Relaxed structures: P-62m Pd2Si(11-21) on I4/mmm Y2BiO2(101)

2 cells of Pd2Si(11-21) on 4 of Y2BiO2(101), with [2-1-1-3] along [1-1-1]; the film is strained by +3.9% and −2.9% in the plane and −0.7% along its normal. The learned potential PET-MAD placed the film on the substrate, for up to three pairs of terminations. DFT then relaxed up to 6 Å on each side of the interface, with the rest of the substrate held and the rest of the film rigid, and the same atoms of each slab alone.

The interface (16 Bi, 32 O, 60 Pd, 30 Si and 32 Y atoms), relaxed in r2SCAN+rVV10:
170
Lattice="1.9276 6.9724 0 -13.4931 6.9724 0 0 0 40.32" pbc="T T F"
O -0.004 0.624 7.297
O -9.642 7.597 7.297
O -5.787 7.597 7.297
O -1.931 7.597 7.297
Y -1.932 1.561 7.748
Y -11.57 8.534 7.748
Y -7.714 8.534 7.748
Y -3.859 8.534 7.748
Y -9.641 6.002 8.939
Y -5.786 6.002 8.939
Y -1.93 6.002 8.939
Y -11.568 12.975 8.939
O -11.569 7.028 9.212
O -7.714 7.028 9.212
O -3.858 7.028 9.212
O -0.003 7.028 9.212
Bi -3.868 3.346 9.837
Bi -0.013 3.346 9.837
Bi -9.651 10.319 9.837
Bi -5.796 10.319 9.837
O -9.64 6.5 11.057
O -5.785 6.5 11.057
O -1.93 6.5 11.057
O -11.567 13.472 11.057
Y -11.568 7.558 11.453
Y -7.713 7.558 11.453
Y -3.858 7.558 11.453
Y -0.003 7.558 11.453
Y -5.783 4.825 12.591
Y -1.928 4.825 12.591
Y -11.566 11.798 12.591
Y -7.71 11.798 12.591
O -7.71 5.884 12.896
O -3.855 5.884 12.896
O 0 5.884 12.896
O -9.638 12.857 12.896
Bi -3.855 2.132 13.822
Bi 0 2.132 13.822
Bi -9.638 9.104 13.822
Bi -5.783 9.104 13.822
O -9.638 5.351 14.748
O -5.783 5.351 14.748
O -1.928 5.351 14.748
O -11.566 12.324 14.748
Y -11.566 6.41 15.053
Y -7.71 6.41 15.053
Y -3.855 6.41 15.053
Y 0 6.41 15.053
Y -5.794 3.712 16.272
Y -1.896 3.716 16.257
Y -11.564 10.724 16.348
Y -7.739 10.712 16.3
O -3.832 4.758 16.54
O -7.743 4.793 16.578
O 0.04 4.823 16.634
O -9.668 11.792 16.651
Bi -5.948 8.109 17.331
Bi -1.767 8.007 17.618
Bi -9.861 8.078 17.602
Bi 0.236 1.081 17.74
O -5.783 4.235 18.396
O -1.864 4.263 18.427
O -7.757 11.173 18.498
Y -7.72 5.298 18.729
Y -3.829 5.298 18.662
O -11.582 11.242 18.68
Y -0.03 5.366 18.779
Y -9.612 12.267 18.807
Y -2.096 2.721 19.965
O -3.835 3.832 20.248
Y -7.533 9.69 20.157
Y -3.85 9.862 20.185
O -5.763 10.788 20.305
Bi -5.625 7.084 20.363
Y -11.608 9.834 20.383
O -0.227 3.878 20.658
O -9.49 10.806 20.672
Bi -9.753 7.09 20.926
Bi -0.128 0.093 21.012
Bi -1.901 7.136 21.263
Si -0.52 3.827 22.379
Si -9.304 10.951 22.399
Si -7.615 7.366 22.705
Pd -1.987 1.751 22.841
Pd -5.343 8.117 22.843
Pd -2.908 4.463 22.941
Pd -8.771 5.275 22.934
Pd -11.466 6.248 23.109
Pd -2.868 9.249 23.062
Pd -11.655 11.407 23.06
Pd -5.845 5.413 23.21
Pd -10.14 8.827 23.194
Pd -12.82 8.872 23.186
Pd -7.551 9.632 23.525
Pd -0.634 5.955 23.587
Si -3.538 6.688 23.56
Si -5.119 10.349 23.593
Si 1.627 6.772 23.879
Si -3.073 2.838 24.785
Si -9.867 6.365 24.912
Si -11.527 9.819 24.992
Pd -0.683 3.559 25.148
Pd -7.489 7.109 25.075
Pd -9.218 11.269 25.234
Pd -2.362 7.743 25.329
Si -5.29 6.076 25.405
Pd -5.393 3.672 25.488
Pd -8.222 4.458 25.548
Pd -1.534 0.971 25.59
Pd -12.205 7.447 25.613
Pd -5.165 8.523 25.567
Pd -11.926 12.12 25.697
Pd -3.05 5.075 25.875
Pd -9.691 8.537 25.994
Si -0.755 5.864 26.088
Si -7.451 9.415 26.05
Pd -3.002 2.633 27.339
Si -3.491 8.827 27.324
Si -0.255 1.876 27.371
Pd -9.694 6.071 27.403
Si -10.215 12.306 27.355
Si -7.098 5.323 27.467
Pd -11.53 10.088 27.532
Pd -4.736 6.664 27.627
Pd -0.681 4.176 27.92
Pd -1.961 6.964 27.902
Pd -7.427 7.662 27.92
Pd -8.707 10.45 27.902
Pd 0.873 6.499 27.955
Pd -5.874 9.985 27.955
Pd -5.239 3.99 28.416
Pd -11.986 7.476 28.416
Si -2.987 4.875 28.472
Si -9.734 8.361 28.472
Si 1.054 4.373 29.586
Si -5.693 7.859 29.586
Si -0.53 7.891 29.584
Si -7.277 11.377 29.584
Pd -3.232 8.539 29.823
Pd -9.978 12.025 29.823
Pd -0.268 2.219 29.904
Pd -7.014 5.705 29.904
Pd -2.881 3.195 30.218
Pd -4.227 5.997 30.24
Pd -9.628 6.681 30.218
Pd -10.974 9.483 30.24
Pd -1.446 5.659 30.309
Pd -8.192 9.145 30.309
Pd 1.202 6.495 30.656
Pd -5.545 9.981 30.656
Si -5.224 3.876 30.872
Si -11.97 7.362 30.872
Pd 1.039 4.026 32.049
Pd -5.707 7.513 32.049
Si -1.383 3.268 32.145
Si -8.129 6.754 32.145
Si -2.972 6.826 32.14
Pd -0.736 8.056 32.066
Si -9.719 10.313 32.14
Pd -7.482 11.543 32.066
Pd -3.645 4.47 32.547
Pd -10.391 7.957 32.547
Pd 0.155 1.404 32.613
Pd -6.591 4.89 32.613
Pd -3.442 9.135 32.592
Pd -10.189 12.622 32.592
Pd -1.149 5.47 33.048
Pd -7.895 8.956 33.048
Si 1.011 6.313 33.056
Si -5.736 9.799 33.056

The strained slab of P-62m Pd2Si(11-21) alone (60 Pd and 30 Si atoms), relaxed in r2SCAN+rVV10:
90
Lattice="1.9276 6.9724 0 -13.4931 6.9724 0 0 0 24" pbc="T T F"
Si -1.177 3.671 6.895
Si -7.924 7.157 6.895
Si -2.853 7.288 6.941
Si -9.6 10.774 6.941
Pd -2.429 1.626 6.951
Pd -9.176 5.112 6.951
Pd -5.271 7.883 6.955
Pd -12.017 11.369 6.955
Pd -3.436 4.913 7.198
Pd -10.183 8.399 7.198
Pd 0.411 1.886 7.267
Pd -5.042 2.657 7.335
Pd -6.335 5.372 7.267
Pd -11.789 6.144 7.335
Si 1.329 6.79 7.455
Si -5.418 10.277 7.455
Pd -0.903 5.914 7.676
Pd -7.65 9.4 7.676
Si -3.128 2.956 8.843
Si -9.874 6.443 8.843
Si -4.693 6.394 8.829
Si -11.44 9.88 8.829
Pd -0.51 3.573 9.274
Pd -7.257 7.059 9.274
Pd -2.407 7.778 9.315
Pd -9.153 11.265 9.315
Pd -1.537 0.996 9.515
Pd -8.284 4.482 9.515
Pd -5.062 8.788 9.553
Pd -11.808 12.274 9.553
Pd -5.481 4.208 9.674
Pd -12.227 7.694 9.674
Pd -2.876 5.07 9.979
Pd -9.623 8.557 9.979
Si -0.644 5.912 10.126
Si -7.39 9.398 10.126
Si -3.497 8.867 11.35
Si -10.244 12.354 11.35
Si -0.278 1.898 11.351
Pd -3.022 2.631 11.353
Si -7.024 5.384 11.351
Pd -9.769 6.117 11.353
Pd -4.803 6.654 11.437
Pd -11.55 10.14 11.437
Pd -0.7 4.214 11.927
Pd -1.98 7.002 11.909
Pd -7.447 7.7 11.927
Pd -8.727 10.488 11.909
Pd 0.854 6.537 11.962
Pd -5.893 10.023 11.962
Pd -5.259 4.028 12.423
Pd -12.005 7.514 12.423
Si -3.007 4.913 12.479
Si -9.753 8.399 12.479
Si 1.034 4.411 13.593
Si -5.712 7.897 13.593
Si -0.549 7.929 13.591
Si -7.296 11.416 13.591
Pd -3.251 8.577 13.83
Pd -9.998 12.063 13.83
Pd -0.287 2.257 13.912
Pd -7.034 5.743 13.912
Pd -2.9 3.233 14.225
Pd -4.247 6.035 14.247
Pd -9.647 6.719 14.225
Pd -10.993 9.521 14.247
Pd -1.465 5.697 14.316
Pd -8.211 9.183 14.316
Pd 1.182 6.533 14.663
Pd -5.564 10.019 14.663
Si -5.243 3.914 14.879
Si -11.99 7.401 14.879
Pd 1.02 4.065 16.056
Si -2.992 6.864 16.147
Pd -5.727 7.551 16.056
Pd -0.755 8.094 16.073
Si -9.738 10.351 16.147
Pd -7.501 11.581 16.073
Si -1.402 3.306 16.152
Si -8.149 6.792 16.152
Pd 0.136 1.442 16.62
Pd -3.664 4.508 16.555
Pd -6.61 4.928 16.62
Pd -10.411 7.995 16.555
Pd -3.462 9.174 16.599
Pd -10.208 12.66 16.599
Pd -1.168 5.508 17.055
Si 0.991 6.351 17.063
Pd -7.914 8.994 17.055
Si -5.755 9.837 17.063

The interface (16 Bi, 32 O, 60 Pd, 30 Si and 32 Y atoms), relaxed in r2SCAN+rVV10:
170
Lattice="1.9276 6.9724 0 -13.4931 6.9724 0 0 0 38.4" pbc="T T F"
Bi -3.864 3.973 6.569
Bi -0.009 3.973 6.569
Bi -9.646 10.945 6.569
Bi -5.791 10.945 6.569
O -0.005 0.376 6.715
O -9.643 7.349 6.715
O -5.787 7.349 6.715
O -1.932 7.349 6.715
Y -1.935 1.336 6.986
Y -11.573 8.308 6.986
Y -7.718 8.308 6.986
Y -3.863 8.308 6.986
Y -9.642 5.921 8.375
Y -5.787 5.921 8.375
Y -1.931 5.921 8.375
Y -11.569 12.894 8.375
O -11.568 6.997 8.697
O -7.713 6.997 8.697
O -3.858 6.997 8.697
O -0.003 6.997 8.697
Bi -3.851 3.166 9.58
Bi 0.005 3.166 9.58
Bi -9.633 10.138 9.58
Bi -5.778 10.138 9.58
O -9.64 6.437 10.558
O -5.785 6.437 10.558
O -1.929 6.437 10.558
O -11.568 13.41 10.558
Y -11.57 7.497 10.873
Y -7.714 7.497 10.873
Y -3.859 7.497 10.873
Y -0.004 7.497 10.873
Y -5.783 4.825 12.092
Y -1.928 4.825 12.092
Y -11.566 11.798 12.092
Y -7.71 11.798 12.092
O -7.71 5.884 12.396
O -3.855 5.884 12.396
O 0 5.884 12.396
O -9.638 12.857 12.396
Bi -3.855 2.132 13.323
Bi 0 2.132 13.323
Bi -9.638 9.104 13.323
Bi -5.783 9.104 13.323
O -9.638 5.351 14.249
O -5.783 5.351 14.249
O -1.928 5.351 14.249
O -11.566 12.324 14.249
Y -11.566 6.41 14.554
Y -7.71 6.41 14.554
Y -3.855 6.41 14.554
Y 0 6.41 14.554
Y -5.798 3.748 15.766
Y -1.923 3.727 15.8
Y -11.563 10.699 15.769
Y -7.724 10.731 15.783
O -7.713 4.806 16.119
O -3.832 4.784 16.142
O -9.665 11.777 16.12
O -0.014 4.761 16.152
Bi -9.708 7.934 17.088
Bi -5.659 7.901 17.129
Bi -0.277 0.916 17.206
Bi -1.756 7.883 17.23
O -5.788 4.297 17.942
O -7.726 11.294 17.942
O -11.586 11.144 17.972
O -1.926 4.23 18.098
Y 0.035 5.202 18.315
Y -3.872 5.286 18.262
Y -7.731 5.35 18.279
Y -9.67 12.255 18.294
Y -4.064 9.526 19.269
Y -11.363 9.407 19.359
Y -7.705 9.612 19.376
Y -1.954 2.519 19.462
O -9.635 10.576 19.69
O -5.818 10.638 19.682
O -4.008 3.582 19.802
O 0.145 3.427 19.893
Si -4.291 3.474 21.499
Pd -8.861 7.639 21.531
Si 0.306 3.419 21.614
Si -11.253 6.882 21.552
Si -6.543 6.727 21.713
Pd -10.556 11.799 21.675
Pd -0.04 0.954 21.938
Pd -3.673 8.485 21.947
Pd -2.804 1.524 22.023
Pd -1.996 4.16 22.021
Pd -6.77 4.293 21.96
Pd -9.668 5.045 22.054
Pd 0.23 5.78 22.133
Pd -6.561 9.065 22.157
Pd -4.379 5.669 22.455
Si -2.087 6.555 22.502
Pd -11.145 9.123 22.471
Si -8.795 9.929 22.462
Si -11.378 12.926 23.632
Si -1.419 2.506 23.739
Si -8.201 5.941 23.698
Si -4.841 9.419 23.817
Pd -10.889 6.642 24.048
Pd -3.995 3.121 24.074
Pd 0.749 3.865 24.128
Pd -6.019 7.238 24.144
Pd -8.658 8.283 24.352
Pd -7.132 10.679 24.449
Pd -9.921 11.005 24.359
Pd -0.463 7.337 24.518
Pd -3.251 7.544 24.485
Pd -1.862 4.889 24.551
Pd 0.277 1.115 24.798
Pd -6.453 4.572 24.818
Si -4.231 5.433 24.945
Si -10.982 8.944 24.961
Si -0.268 4.938 26.232
Si -7.085 8.421 26.165
Si -1.921 8.436 26.234
Si -8.646 11.918 26.179
Pd -11.391 12.638 26.188
Pd -1.613 2.72 26.33
Pd -8.372 6.205 26.29
Pd -4.681 9.15 26.28
Pd -4.28 3.76 26.772
Pd -2.727 6.083 26.808
Pd -5.56 6.548 26.754
Pd -11.027 7.246 26.772
Pd -9.473 9.569 26.808
Pd -12.307 10.034 26.754
Si 0.16 0.973 27.325
Si -6.587 4.459 27.325
Pd -0.165 7.06 27.269
Pd -6.911 10.546 27.269
Si -2.546 3.957 28.439
Si -9.292 7.443 28.439
Si -4.13 7.475 28.436
Si -10.876 10.961 28.436
Pd -0.084 4.637 28.676
Pd -6.831 8.123 28.676
Pd -1.94 8.775 28.757
Pd -8.686 12.261 28.757
Pd -1.08 2.095 29.093
Pd -7.827 5.581 29.093
Pd -4.553 9.751 29.07
Pd -11.299 13.237 29.07
Pd -5.045 5.243 29.162
Pd -11.792 8.729 29.162
Pd -2.398 6.079 29.508
Pd -9.144 9.565 29.508
Si -0.149 6.946 29.724
Si -6.896 10.432 29.724
Pd -2.56 3.61 30.902
Pd -9.307 7.097 30.902
Pd -4.335 7.64 30.918
Pd -11.081 11.126 30.918
Si -4.982 2.852 30.997
Si 0.175 2.924 30.992
Si -11.729 6.338 30.997
Si -6.572 6.41 30.992
Pd -0.498 0.568 31.4
Pd -7.244 4.054 31.4
Pd -0.295 5.233 31.444
Pd -7.042 8.719 31.444
Pd -1.516 7.96 31.466
Pd -8.263 11.447 31.466
Pd -4.748 5.054 31.901
Si -2.589 5.897 31.908
Pd -11.494 8.54 31.901
Si -9.335 9.383 31.908

The interface (16 Bi, 32 O, 60 Pd, 30 Si and 32 Y atoms), relaxed in r2SCAN+rVV10:
170
Lattice="1.9276 6.9724 0 -13.4931 6.9724 0 0 0 40.32" pbc="T T F"
O -11.566 6.401 7.312
O -7.711 6.401 7.312
O -3.856 6.401 7.312
O -0.001 6.401 7.312
Y -9.637 5.435 7.369
Y -5.781 5.435 7.369
Y -1.926 5.435 7.369
Y -11.564 12.407 7.369
Bi -3.859 2.951 8.633
Bi -0.004 2.951 8.633
Bi -9.641 9.923 8.633
Bi -5.786 9.923 8.633
O -9.639 6.26 9.291
O -5.784 6.26 9.291
O -1.928 6.26 9.291
O -11.566 13.233 9.291
Y -11.568 7.319 9.453
Y -7.713 7.319 9.453
Y -3.858 7.319 9.453
Y -0.003 7.319 9.453
Y -5.783 4.755 10.944
Y -1.928 4.755 10.944
Y -11.566 11.728 10.944
Y -7.711 11.728 10.944
O -7.711 5.885 11.162
O -3.856 5.885 11.162
O -0.001 5.885 11.162
O -9.639 12.857 11.162
Bi -3.855 2.132 12.113
Bi 0 2.132 12.113
Bi -9.638 9.104 12.113
Bi -5.783 9.104 12.113
O -9.638 5.351 13.039
O -5.783 5.351 13.039
O -1.928 5.351 13.039
O -11.566 12.324 13.039
Y -11.566 6.41 13.344
Y -7.71 6.41 13.344
Y -3.855 6.41 13.344
Y 0 6.41 13.344
Y -5.783 3.76 14.587
Y -1.928 3.76 14.587
Y -11.566 10.732 14.587
Y -7.71 10.732 14.587
O -7.71 4.819 14.892
O -3.855 4.819 14.892
O 0 4.819 14.892
O -9.638 11.791 14.892
Bi -9.592 8.097 15.697
Bi -0.214 1.107 15.824
Bi -5.515 8.053 15.874
Bi -1.974 8.056 15.939
O -7.724 11.329 16.712
O -1.899 4.319 16.816
O -5.758 4.365 16.759
O -11.598 11.223 16.755
Y -7.728 5.387 17.019
Y -3.842 5.394 16.986
Y 0.04 5.369 17.02
Y -9.661 12.413 16.965
Y -7.75 9.745 18.276
Y -3.842 9.74 18.304
Y -1.916 2.837 18.495
Y -11.532 9.762 18.455
O -5.785 10.736 18.504
O -9.676 10.865 18.509
O -3.824 3.91 18.635
O 0.019 3.896 18.772
Bi -0.053 0.228 19.239
Bi -9.294 7.175 19.466
Bi -6.044 7.282 20.19
O -7.798 10.453 20.316
O -5.822 3.362 20.367
Y -9.379 11.796 20.468
Y -7.763 4.202 20.692
Y -4.151 4.565 20.695
Bi -1.98 7.296 20.681
O -11.306 10.499 20.742
O -2.042 3.565 20.752
Y 0.101 4.671 20.803
Si -2.196 3.241 22.456
Si -11.026 10.303 22.463
Si -9.075 6.752 22.714
Pd -6.445 6.105 22.768
Si -3.917 6.898 22.8
Pd -2.658 8.991 22.86
Pd -0.084 7.893 22.966
Pd -5.532 8.707 23.002
Pd 0.08 2.781 23.131
Pd -8.367 9.101 23.212
Pd -9.456 12.239 23.162
Pd -1.456 5.512 23.255
Pd -8.634 4.488 23.429
Pd 1.318 5.24 23.414
Pd -10.981 8.145 23.522
Si -6.347 3.738 23.625
Si -13.229 7.367 23.634
Pd -4.023 4.645 23.651
Si -7.038 7.671 24.726
Si -1.804 7.709 24.821
Si -0.184 4.318 25.049
Si -8.467 11.111 25.003
Pd -2.365 2.797 25.239
Pd -4.399 7.083 25.187
Pd -10.895 10.504 25.184
Pd -9.327 6.407 25.26
Pd -6.63 5.36 25.501
Pd -3.252 9.629 25.521
Pd 0.429 6.802 25.567
Pd -6.04 9.742 25.59
Pd -10.219 13.169 25.605
Pd 0.315 1.959 25.685
Pd -2.051 5.583 25.994
Pd -8.665 9.009 26.048
Si -4.279 4.76 26.126
Si -10.921 8.197 26.082
Si -1.411 1.773 27.343
Si -8.181 5.255 27.319
Pd -1.911 8.01 27.403
Si -4.585 8.731 27.356
Pd -8.68 11.506 27.41
Si -11.402 12.203 27.377
Pd -0.128 4.008 27.517
Pd -6.826 7.412 27.469
Pd -2.927 3.63 27.904
Pd -4.207 6.418 27.922
Pd -9.674 7.116 27.904
Pd -10.954 9.904 27.922
Pd -5.761 4.095 27.957
Pd -12.507 7.582 27.957
Pd 0.352 6.604 28.418
Pd -6.395 10.091 28.418
Si -1.901 5.719 28.474
Si -8.647 9.205 28.474
Si -4.358 2.703 29.586
Si -11.104 6.189 29.586
Si -5.942 6.221 29.588
Si -12.688 9.708 29.588
Pd -1.656 2.055 29.825
Pd -8.403 5.542 29.825
Pd -4.62 8.376 29.907
Pd -11.367 11.862 29.907
Pd -0.661 4.597 30.242
Pd -2.007 7.4 30.22
Pd -7.407 8.084 30.242
Pd -8.753 10.886 30.22
Pd -3.442 4.935 30.311
Pd -10.189 8.421 30.311
Pd -6.09 4.099 30.658
Pd -12.836 7.586 30.658
Si 0.336 6.718 30.874
Si -6.411 10.204 30.874
Pd -4.153 2.538 32.068
Pd 0.819 3.082 32.051
Si -1.916 3.768 32.142
Pd -10.899 6.024 32.068
Pd -5.927 6.568 32.051
Si -8.662 7.254 32.142
Si -3.505 7.327 32.147
Si -10.252 10.813 32.147
Pd -1.243 6.124 32.55
Pd -7.99 9.61 32.55
Pd -1.446 1.459 32.594
Pd -8.192 4.945 32.594
Pd -5.043 9.19 32.615
Pd -11.79 12.676 32.615
Si -5.899 4.281 33.058
Pd -3.739 5.124 33.05
Si -12.645 7.768 33.058
Pd -10.486 8.611 33.05
